Relaxed structures: P4/mbm Mo3B2(201) on F-43m CdSe(110)

1 cell of Mo3B2(201) on 2 of CdSe(110), with [010] along [001]; the film is strained by +1.7% and −0.6% in the plane and −0.2% along its normal. The learned potential PET-MAD placed the film on the substrate, for up to three pairs of terminations. DFT then relaxed up to 6 Å on each side of the interface, with the rest of the substrate held and the rest of the film rigid, and the same atoms of each slab alone.

The interface (24 B, 22 Cd, 36 Mo and 22 Se atoms), relaxed in r2SCAN+rVV10:
104
Lattice="0 6.1109 0 -8.6421 0 0 0 0 50.4" pbc="T T F"
Se -6.476 1.693 7.54
Se -2.155 1.693 7.54
Cd -8.637 0.479 8.272
Cd -4.316 0.479 8.272
Cd -6.477 3.071 9.765
Cd -2.156 3.071 9.765
Se -8.639 4.598 9.935
Se -4.318 4.598 9.935
Se -6.477 1.574 12.002
Se -2.156 1.574 12.002
Cd -8.637 0.041 12.091
Cd -4.316 0.041 12.091
Cd -6.482 3.055 14.197
Cd -2.16 3.055 14.197
Se -4.321 4.583 14.197
Se 0 4.583 14.197
Cd -4.321 0 16.358
Cd 0 0 16.358
Se -6.482 1.528 16.358
Se -2.16 1.528 16.358
Cd -6.482 3.055 18.518
Cd -2.16 3.055 18.518
Se -4.321 4.583 18.518
Se 0 4.583 18.518
Cd -4.321 0 20.678
Cd 0 0 20.678
Se -6.482 1.528 20.678
Se -2.16 1.528 20.678
Cd -6.482 3.055 22.839
Cd -2.16 3.055 22.839
Se -4.321 4.583 22.839
Se 0 4.583 22.839
Cd -8.552 0.069 24.924
Cd -4.43 0.06 24.971
Se -2.163 1.462 24.974
Se -6.495 1.653 25.092
Cd -2.066 3.425 26.678
Se -4.445 4.432 26.955
Se -8.498 4.693 27.088
Cd -6.554 2.763 27.573
Cd -0.865 5.674 29.337
Cd -3.845 5.218 29.352
Se -4.995 1.635 29.59
Se -8.466 2.174 29.606
B -6.264 4.441 31.285
B -1.98 2.82 31.383
Mo -6.66 2.081 31.525
Mo -4.223 3.222 31.494
Mo -8.526 3.976 31.526
Mo -2.297 5.12 31.653
Mo -4.831 0.036 32.019
Mo -0.513 1.109 32.039
B -2.804 1.404 32.024
B -7.154 5.795 31.98
B -8.255 2.769 33.379
B -3.944 4.515 33.393
Mo -6.259 4.062 33.541
Mo -1.969 3.176 33.598
Mo -4.404 2.108 33.795
Mo -0.069 5.168 33.822
Mo -2.558 0.106 34.145
Mo -6.885 1.045 34.104
B -0.554 1.425 34.31
B -4.886 5.848 34.295
B -5.999 2.775 35.495
B -1.682 4.493 35.509
Mo -8.319 3.159 35.653
Mo -4.006 4.098 35.67
Mo -2.144 2.102 36.015
Mo -6.471 5.162 35.996
Mo -0.303 0.1 36.319
Mo -4.626 1.056 36.319
B -6.932 1.417 36.474
B -2.611 5.844 36.473
B -3.737 2.79 37.658
B -8.062 4.475 37.659
Mo -6.042 3.151 37.812
Mo -1.728 4.108 37.812
Mo -8.515 2.104 38.138
Mo -4.197 5.157 38.138
Mo -6.67 0.091 38.464
Mo -2.349 1.062 38.465
B -4.663 1.434 38.64
B -0.345 5.825 38.64
B -1.454 2.792 39.837
B -5.778 4.468 39.837
Mo -3.772 3.165 39.997
Mo -8.093 4.097 39.993
Mo -6.252 2.102 40.356
Mo -1.932 5.158 40.358
Mo -4.37 0.125 40.58
Mo -0.049 1.025 40.579
B -2.386 1.438 40.756
B -6.708 5.82 40.755
Mo -1.489 3.078 42.078
Mo -5.812 4.182 42.078
B -7.823 2.796 42.242
B -3.502 4.47 42.238
Mo -3.998 2.066 42.432
Mo -8.321 5.195 42.432
Mo -2.089 0.219 42.613
Mo -6.41 0.931 42.611
B -0.063 1.367 42.858
B -4.386 5.891 42.858

The strained slab of P4/mbm Mo3B2(201) alone (24 B and 36 Mo atoms), relaxed in r2SCAN+rVV10:
60
Lattice="0 6.1109 0 -8.6421 0 0 0 0 25.6" pbc="T T F"
B -1.947 2.821 7.026
B -6.268 4.448 7.026
Mo -4.241 3.29 7.276
Mo -8.562 3.979 7.276
Mo -6.635 2.119 7.41
Mo -2.313 5.151 7.41
B -2.841 1.417 7.602
B -7.162 5.853 7.601
Mo -4.84 0.037 7.787
Mo -0.519 1.121 7.787
B -8.27 2.77 9.119
B -3.949 4.498 9.119
Mo -1.959 3.21 9.318
Mo -6.28 4.058 9.318
Mo -4.392 2.108 9.518
Mo -0.07 5.16 9.519
Mo -2.577 0.102 9.873
Mo -6.898 1.056 9.873
B -0.571 1.424 10.03
B -4.893 5.845 10.03
B -5.995 2.775 11.233
B -1.674 4.493 11.233
Mo -8.318 3.154 11.41
Mo -3.997 4.115 11.409
Mo -2.146 2.106 11.734
Mo -6.467 5.162 11.735
Mo -0.294 0.102 12.055
Mo -4.618 1.059 12.055
B -6.923 1.419 12.21
B -2.602 5.846 12.209
B -3.729 2.792 13.394
B -8.053 4.477 13.395
Mo -6.034 3.154 13.548
Mo -1.72 4.11 13.548
Mo -8.507 2.107 13.873
Mo -4.188 5.159 13.874
Mo -6.661 0.094 14.2
Mo -2.341 1.065 14.201
B -4.655 1.437 14.376
B -0.336 5.827 14.376
B -1.446 2.795 15.573
B -5.769 4.471 15.572
Mo -3.764 3.168 15.732
Mo -8.085 4.1 15.729
Mo -6.243 2.104 16.092
Mo -1.924 5.161 16.094
Mo -4.362 0.128 16.316
Mo -0.04 1.028 16.315
B -2.377 1.441 16.492
B -6.699 5.823 16.491
Mo -1.48 3.081 17.814
Mo -5.804 4.185 17.814
B -7.814 2.799 17.977
B -3.493 4.472 17.974
Mo -3.989 2.069 18.168
Mo -8.312 5.198 18.168
Mo -2.08 0.222 18.349
Mo -6.402 0.934 18.346
B -0.055 1.37 18.594
B -4.378 5.894 18.594
